Relaxed surfaces of Nb4N5 (I4/m)

Miller indices refer to the conventional cell with roughly a = 6.9 Å, c = 4.3 Å. A slab's termination, or an adsorbate's site, needn't be the most stable one. Unless it was free, the lattice is the bulk crystal's, which may come from another functional.

A (130) slab (25 N and 20 Nb atoms), relaxed in r2SCAN:
45
Lattice="4.2799 0 0 2.14 10.8767 0 0 0 23.6721" pbc="T T F"
N 2.14 10.852 7.303
N 2.14 2.203 7.372
N 4.28 4.214 7.425
N 2.14 6.589 7.414
N 4.28 8.783 7.439
Nb 2.14 4.617 7.54
Nb 4.28 2.07 7.637
Nb 2.14 8.564 7.627
Nb 2.14 0.026 7.712
Nb 2.14 6.443 9.529
N 4.28 2.192 9.609
N 2.14 4.253 9.607
Nb 4.28 4.456 9.633
Nb 4.28 8.75 9.628
Nb 2.14 2.089 9.668
N 2.14 8.661 9.683
N 4.28 10.846 9.684
N 4.28 6.586 9.772
Nb 4.28 2.332 11.74
N 4.28 0.071 11.825
N 4.28 4.351 11.836
N 2.14 6.562 11.815
N 4.28 8.63 11.847
Nb 4.28 10.821 11.767
N 2.14 2.139 11.857
Nb 4.28 6.37 11.933
Nb 2.14 8.757 11.905
N 4.28 2.115 13.9
N 2.14 0.041 13.989
Nb 4.28 4.245 14.039
Nb 2.14 6.613 14.004
N 2.14 8.732 13.988
Nb 2.14 10.828 14.044
Nb 2.14 2.258 14.143
N 2.14 4.448 14.065
N 4.28 6.509 14.063
Nb 2.14 0.138 16.046
Nb 4.28 6.631 16.035
Nb 2.14 8.676 15.96
Nb 2.14 4.084 16.132
N 4.28 4.488 16.247
N 2.14 10.796 16.233
N 2.14 2.113 16.258
N 2.14 6.498 16.3
N 4.28 8.726 16.369

A (001) slab (25 N and 20 Nb atoms), relaxed in r2SCAN:
45
Lattice="6.8791 0 0 0 6.8791 0 0 0 23.3398" pbc="T T F"
N 3.44 3.44 7.19
N 2.163 0.653 7.321
N 6.226 2.163 7.321
N 0.653 4.716 7.321
N 4.716 6.226 7.321
Nb 4.279 1.39 7.52
Nb 1.39 2.6 7.52
Nb 5.489 4.279 7.52
Nb 2.6 5.489 7.52
N 0 0 9.542
Nb 1.933 0.691 9.485
N 4.086 1.344 9.542
Nb 6.188 1.933 9.485
N 1.344 2.793 9.542
N 5.535 4.086 9.542
Nb 0.691 4.946 9.485
N 2.793 5.535 9.542
Nb 4.946 6.188 9.485
N 2.151 0.645 11.67
Nb 4.176 1.484 11.67
N 6.234 2.151 11.67
Nb 1.484 2.703 11.67
N 3.44 3.44 11.67
Nb 5.395 4.176 11.67
N 0.645 4.728 11.67
Nb 2.703 5.395 11.67
N 4.728 6.234 11.67
N 0 0 13.798
N 4.086 1.344 13.798
N 1.344 2.793 13.798
N 5.535 4.086 13.798
N 2.793 5.535 13.798
Nb 1.933 0.691 13.855
Nb 6.188 1.933 13.855
Nb 0.691 4.946 13.855
Nb 4.946 6.188 13.855
Nb 4.279 1.39 15.82
Nb 1.39 2.6 15.82
Nb 5.489 4.279 15.82
Nb 2.6 5.489 15.82
N 2.163 0.653 16.019
N 6.226 2.163 16.019
N 0.653 4.716 16.019
N 4.716 6.226 16.019
N 3.44 3.44 16.15

A (100) slab (30 N and 24 Nb atoms), relaxed in r2SCAN:
54
Lattice="4.2799 0 0 0 13.7581 0 0 0 25.0986" pbc="T T F"
N 2.14 0.207 7.551
N 0 8.992 7.985
N 0 2.233 8.088
Nb 2.14 2.048 8.237
Nb 2.14 9.044 8.291
N 2.14 4.181 8.591
N 2.14 10.955 8.648
Nb 0 4.097 9.029
Nb 0 10.876 9.029
Nb 2.14 13.012 9.1
N 0 6.211 9.289
N 0 12.997 9.526
Nb 2.14 6.018 9.552
N 2.14 1.236 10.1
Nb 0 8.179 10.076
N 2.14 8.233 10.138
Nb 0 1.416 10.167
N 0 3.431 10.845
N 0 10.298 10.852
N 2.14 5.553 11.496
N 2.14 12.475 11.51
Nb 0 5.497 11.553
Nb 0 12.393 11.605
N 0 7.507 12.217
N 0 0.599 12.267
Nb 2.14 0.761 12.313
Nb 2.14 7.641 12.299
Nb 0 2.679 12.786
N 2.14 2.841 12.831
Nb 0 9.557 12.799
N 2.14 9.691 12.881
Nb 2.14 4.805 13.493
Nb 2.14 11.701 13.545
N 0 4.722 13.588
N 0 11.644 13.602
N 2.14 6.9 14.247
N 2.14 0.008 14.254
Nb 2.14 2.024 14.931
N 0 2.203 14.999
N 0 8.965 14.961
Nb 2.14 9.018 15.023
Nb 0 11.18 15.547
N 2.14 4.201 15.573
N 2.14 10.987 15.809
Nb 0 4.186 15.998
Nb 2.14 6.322 16.069
Nb 2.14 13.101 16.07
N 0 6.243 16.45
N 0 13.016 16.507
Nb 0 8.154 16.808
Nb 0 1.391 16.862
N 2.14 1.206 17.011
N 2.14 8.206 17.113
N 0 3.233 17.547

A (100) slab (15 N and 12 Nb atoms), relaxed in r2SCAN with the first 9 atoms held:
27
Lattice="4.2799 0 0 0 6.8791 0 0 0 24.4611" pbc="T T F"
N 2.14 5.558 10.83
Nb 0 5.391 10.915
N 0 0.637 11.514
Nb 2.14 0.723 11.68
Nb 0 2.717 12.144
N 2.14 2.802 12.31
Nb 2.14 4.928 12.909
N 0 4.761 12.994
N 2.14 0 13.632
N 0 2.157 7.37
Nb 2.14 2.224 7.672
N 2.14 4.188 7.935
Nb 0 4.08 8.362
N 0 6.202 8.714
Nb 2.14 6.077 8.924
Nb 0 1.353 9.414
N 2.14 1.368 9.517
N 0 3.397 10.213
N 0 2.129 14.352
Nb 2.14 2.052 14.37
N 2.14 4.144 14.935
Nb 0 4.176 15.367
Nb 2.14 6.255 15.497
N 0 6.196 15.867
Nb 0 1.385 16.254
N 2.14 1.233 16.414
N 0 3.235 16.922

A (101) slab (15 N and 12 Nb atoms), relaxed in r2SCAN:
27
Lattice="5.3141 0 0 0.8617 5.2438 0 0 0 25.0085" pbc="T T F"
N 3.678 0.202 7.501
N 2.575 3.139 8.095
Nb 0.9 4.416 8.061
Nb 4.093 1.856 8.526
N 0.756 0.777 8.831
Nb 3.402 4.884 9.185
N 5.248 3.604 9.562
Nb 1.659 2.273 9.913
N 3.543 1.253 10.353
N 2.672 3.942 11.049
Nb 4.552 2.936 11.462
N 0.926 1.634 11.832
Nb 2.712 0.413 12.042
N 5.314 4.512 12.504
Nb 1.74 3.368 12.966
N 3.526 2.147 13.176
Nb 5.215 0.844 13.547
N 2.642 5.082 13.96
N 0.909 2.528 14.655
Nb 2.794 1.507 15.095
N 4.519 0.176 15.446
Nb 1.912 4.141 15.823
N 3.696 3.003 16.177
Nb 0.359 1.925 16.482
N 1.877 0.642 16.913
Nb 4.414 4.609 16.948
N 0.775 3.578 17.508

A (510) slab (40 N and 32 Nb atoms), relaxed in r2SCAN with the first 30 atoms held:
72
Lattice="4.2799 0 0 2.14 17.5382 0 0 0 27.2305" pbc="T T F"
N 4.28 2.698 11.437
N 2.14 7.492 11.746
Nb 4.28 7.672 11.695
Nb 2.14 12.399 11.86
N 4.28 12.45 12.04
N 2.14 17.23 12.184
Nb 4.28 17.281 12.364
Nb 4.28 4.47 12.529
N 2.14 4.65 12.478
N 4.28 9.444 12.786
Nb 4.28 14.417 13.044
N 2.14 14.237 13.095
Nb 4.28 1.607 13.209
N 2.14 1.658 13.389
N 4.28 6.437 13.533
Nb 2.14 6.488 13.713
N 2.14 11.395 13.827
Nb 4.28 11.216 13.878
N 4.28 16.189 14.135
N 4.28 3.445 14.444
Nb 2.14 3.625 14.393
Nb 4.28 8.352 14.558
N 2.14 8.403 14.738
N 4.28 13.182 14.882
Nb 2.14 13.233 15.062
Nb 2.14 0.423 15.227
N 4.28 0.603 15.176
N 2.14 5.396 15.485
Nb 2.14 10.37 15.742
N 4.28 10.19 15.793
N 2.14 0.171 7.559
N 4.28 14.501 8.126
N 4.28 2 8.522
Nb 2.14 14.42 8.533
Nb 2.14 1.815 8.599
Nb 4.28 16.423 8.879
N 2.14 6.94 8.973
N 2.14 16.331 9.235
N 2.14 3.792 9.404
Nb 4.28 3.669 9.763
N 4.28 8.825 9.855
Nb 2.14 8.613 9.999
N 2.14 13.405 10.14
Nb 4.28 0.652 10.235
N 2.14 0.689 10.297
Nb 2.14 5.685 10.293
N 4.28 5.634 10.708
N 2.14 10.539 10.836
Nb 4.28 10.485 11.099
Nb 2.14 15.272 11.203
N 4.28 15.479 11.152
Nb 4.28 15.127 15.98
N 2.14 15.162 15.985
Nb 4.28 2.572 16.196
N 2.14 2.381 16.346
Nb 2.14 7.254 16.647
N 4.28 7.301 16.563
N 2.14 12.166 16.829
Nb 2.14 16.937 16.886
Nb 2.14 4.392 17.168
N 4.28 16.988 17.173
N 4.28 4.231 17.526
Nb 4.28 9.327 17.584
N 2.14 9.127 17.748
Nb 2.14 13.917 17.866
N 4.28 14.075 17.954
Nb 4.28 6.081 18.199
N 2.14 6.092 18.527
Nb 2.14 11.121 18.529
N 4.28 11 18.888
Nb 4.28 12.89 19.506
N 2.14 12.929 19.807

A (310) slab (25 N and 20 Nb atoms), relaxed in r2SCAN with the first 18 atoms held:
45
Lattice="4.2799 0 0 2.14 10.8767 0 0 0 26.1899" pbc="T T F"
Nb 4.28 5.654 11.019
Nb 4.28 2.728 11.339
N 2.14 2.543 11.367
N 4.28 10.509 11.741
Nb 2.14 10.324 11.769
Nb 2.14 7.398 12.089
N 4.28 7.427 12.274
N 4.28 4.351 12.642
N 4.28 1.275 13.009
Nb 2.14 1.303 13.194
N 2.14 9.069 13.542
Nb 4.28 9.254 13.514
Nb 4.28 5.973 13.944
N 2.14 6.158 13.916
Nb 4.28 3.048 14.264
N 2.14 3.076 14.449
N 2.14 0 14.817
N 4.28 7.801 15.185
N 2.14 8.241 7.381
Nb 4.28 8.265 7.712
N 2.14 2.269 8.519
N 4.28 9.997 8.617
Nb 2.14 9.876 8.885
N 4.28 6.93 9.136
Nb 2.14 7.08 9.236
N 4.28 4.04 9.639
Nb 2.14 0.906 9.746
Nb 2.14 3.81 9.695
N 4.28 0.827 10.092
N 2.14 8.696 10.473
N 2.14 5.625 10.898
Nb 2.14 7.707 15.455
N 4.28 4.748 15.691
Nb 2.14 4.856 15.692
N 4.28 1.733 16.135
Nb 2.14 1.681 16.185
Nb 4.28 9.667 16.356
N 2.14 9.526 16.643
N 2.14 6.588 17.046
Nb 4.28 3.691 17.392
N 2.14 3.428 17.508
Nb 4.28 0.323 17.591
N 2.14 0.316 17.921
Nb 2.14 5.27 18.429
N 4.28 5.088 18.828
